Relaxed structures from a DFT study of these cases:
- a bilayer of MoSSe (Se-Mo-S from the bottom) on MoSSe (S-Mo-Se from the bottom) in AbA BcB stacking; sites lettered from the bottom, anions in capitals
- a bilayer of MoSSe (Se-Mo-S from the bottom) on MoSSe (S-Mo-Se from the bottom) midway between AbA BcB and AbA CaC stacking; sites lettered from the bottom, anions in capitals
- a bilayer of MoSSe (Se-Mo-S from the bottom) on MoSSe (S-Mo-Se from the bottom) in AbA AbA stacking; sites lettered from the bottom, anions in capitals
- a bilayer of MoSSe (Se-Mo-S from the bottom) on MoSSe (S-Mo-Se from the bottom) sliding from AbA BcB to AbA CaC stacking; sites lettered from the bottom, anions in capitals
- a bilayer of MoSSe (Se-Mo-S from the bottom) on MoSSe (S-Mo-Se from the bottom) with its upper layer shifted 1/6 of the cell's long diagonal from AbA AbA stacking; sites lettered from the bottom, anions in capitals
- a bilayer of MoSSe (Se-Mo-S from the bottom) on MoSSe (S-Mo-Se from the bottom) with its upper layer shifted 5/12 of the cell's long diagonal from AbA AbA stacking; sites lettered from the bottom, anions in capitals

They can include metastable forms, forms that only their symmetry keeps from distorting, and reference structures, such as a clean host or a free molecule. Many lattices were held, and may come from another functional.

A free-standing sheet (2 Mo, 2 S and 2 Se atoms), relaxed in r2SCAN+rVV10:
6
Lattice="2.802 -1.6178 0 2.802 1.6178 0 0 0 24" pbc="T T F"
S 0 0 6.84
Mo 1.868 0 8.366
Se 0 0 10.061
Se 0 0 13.939
Mo 1.868 0 15.634
S 0 0 17.16

A free-standing sheet (2 Mo, 2 S and 2 Se atoms), relaxed in r2SCAN+rVV10 with the layers' lateral shift held:
6
Lattice="2.802 -1.6178 0 2.802 1.6178 0 0 0 24" pbc="T T F"
S 0.003 0 6.962
Mo 1.868 0 8.487
Se 5.601 0 10.183
Se 0.937 0 13.817
Mo 2.802 0 15.513
S 0.932 0 17.038

A free-standing sheet (2 Mo, 2 S and 2 Se atoms), relaxed in r2SCAN+rVV10 with the layers' lateral shift held:
6
Lattice="2.802 -1.6178 0 2.802 1.6178 0 0 0 24" pbc="T T F"
S 5.603 0 7.096
Mo 1.868 0 8.621
Se 0.001 0 10.317
Se 2.334 0 13.684
Mo 4.203 0 15.379
S 2.336 0 16.904

A free-standing sheet (2 Mo, 2 S and 2 Se atoms), relaxed in rev-vdW-DF2:
6
Lattice="2.7953 -1.6139 0 2.7953 1.6139 0 0 0 24" pbc="T T F"
S 0 0 6.849
Mo 1.864 0 8.386
Se 0 0 10.101
Se 0 0 13.899
Mo 1.864 0 15.614
S 0 0 17.151

A free-standing sheet (2 Mo, 2 S and 2 Se atoms), relaxed in rev-vdW-DF2 with the layers' lateral shift held:
6
Lattice="2.7953 -1.6139 0 2.7953 1.6139 0 0 0 24" pbc="T T F"
S 0.003 0 6.965
Mo 1.864 0 8.502
Se 5.587 0 10.217
Se 0.935 0 13.783
Mo 2.795 0 15.498
S 0.929 0 17.035

A free-standing sheet (2 Mo, 2 S and 2 Se atoms), relaxed in rev-vdW-DF2 with the layers' lateral shift held:
6
Lattice="2.7953 -1.6139 0 2.7953 1.6139 0 0 0 24" pbc="T T F"
S 5.589 0 7.111
Mo 1.863 0 8.648
Se 0.002 0 10.363
Se 2.328 0 13.638
Mo 4.193 0 15.352
S 2.33 0 16.889

A free-standing sheet (2 Mo, 2 S and 2 Se atoms), relaxed in optB86b-vdW:
6
Lattice="2.7932 -1.6127 0 2.7932 1.6127 0 0 0 24" pbc="T T F"
S 0 0 6.845
Mo 1.862 0 8.383
Se 0 0 10.098
Se 0 0 13.902
Mo 1.862 0 15.617
S 0 0 17.155

A free-standing sheet (2 Mo, 2 S and 2 Se atoms), relaxed in optB86b-vdW with the layers' lateral shift held:
6
Lattice="2.7932 -1.6127 0 2.7932 1.6127 0 0 0 24" pbc="T T F"
S 0.003 0 6.96
Mo 1.863 0 8.498
Se 5.583 0 10.213
Se 0.934 0 13.787
Mo 2.793 0 15.502
S 0.929 0 17.04

A free-standing sheet (2 Mo, 2 S and 2 Se atoms), relaxed in optB86b-vdW:
6
Lattice="2.7932 -1.6127 0 2.7932 1.6127 0 0 0 24" pbc="T T F"
S 0 0 7.135
Mo 1.862 0 8.672
Se 0 0 10.388
Se 1.862 0 13.613
Mo 3.724 0 15.327
S 1.862 0 16.866

A free-standing sheet (2 Mo, 2 S and 2 Se atoms), relaxed in optB86b-vdW with the layers' lateral shift held:
6
Lattice="2.7932 -1.6127 0 2.7932 1.6127 0 0 0 24" pbc="T T F"
S 5.585 0 7.104
Mo 1.862 0 8.641
Se 0.002 0 10.357
Se 2.327 0 13.644
Mo 4.19 0 15.358
S 2.329 0 16.896

A free-standing sheet (2 Mo, 2 S and 2 Se atoms), relaxed in optB86b-vdW with the layers' lateral shift held:
6
Lattice="2.7932 -1.6127 0 2.7932 1.6127 0 0 0 24" pbc="T T F"
S 0 0 7.079
Mo 1.862 0 8.617
Se 0 0 10.332
Se 2.794 0 13.668
Mo 4.655 0 15.383
S 2.793 0 16.921

A free-standing sheet (2 Mo, 2 S and 2 Se atoms), relaxed in LDA:
6
Lattice="2.7553 -1.5908 0 2.7553 1.5908 0 0 0 24" pbc="T T F"
S 0 0 6.87
Mo 1.837 0 8.393
Se 0 0 10.091
Se 0 0 13.909
Mo 1.837 0 15.607
S 0 0 17.13

A free-standing sheet (2 Mo, 2 S and 2 Se atoms), relaxed in LDA with the layers' lateral shift held:
6
Lattice="2.7553 -1.5908 0 2.7553 1.5908 0 0 0 24" pbc="T T F"
S 0.002 0 7.009
Mo 1.837 0 8.532
Se 5.508 0 10.23
Se 0.921 0 13.77
Mo 2.755 0 15.468
S 0.917 0 16.991

A free-standing sheet (2 Mo, 2 S and 2 Se atoms), relaxed in LDA with the layers' lateral shift held:
6
Lattice="2.7553 -1.5908 0 2.7553 1.5908 0 0 0 24" pbc="T T F"
S 5.509 0 7.187
Mo 1.837 0 8.709
Se 0.002 0 10.408
Se 2.295 0 13.592
Mo 4.133 0 15.29
S 2.297 0 16.813

A free-standing sheet (2 Mo, 2 S and 2 Se atoms), relaxed in r2SCAN+rVV10 with the layers' lateral shift held:
6
Lattice="2.802 -1.6178 0 2.802 1.6178 0 0 0 24" pbc="T T F"
S 2.802 1.615 7.024
Mo 1.868 0 8.549
Se 2.802 -1.614 10.245
Se 2.802 0.401 13.755
Mo 4.67 0.405 15.451
S 2.802 0.407 16.976
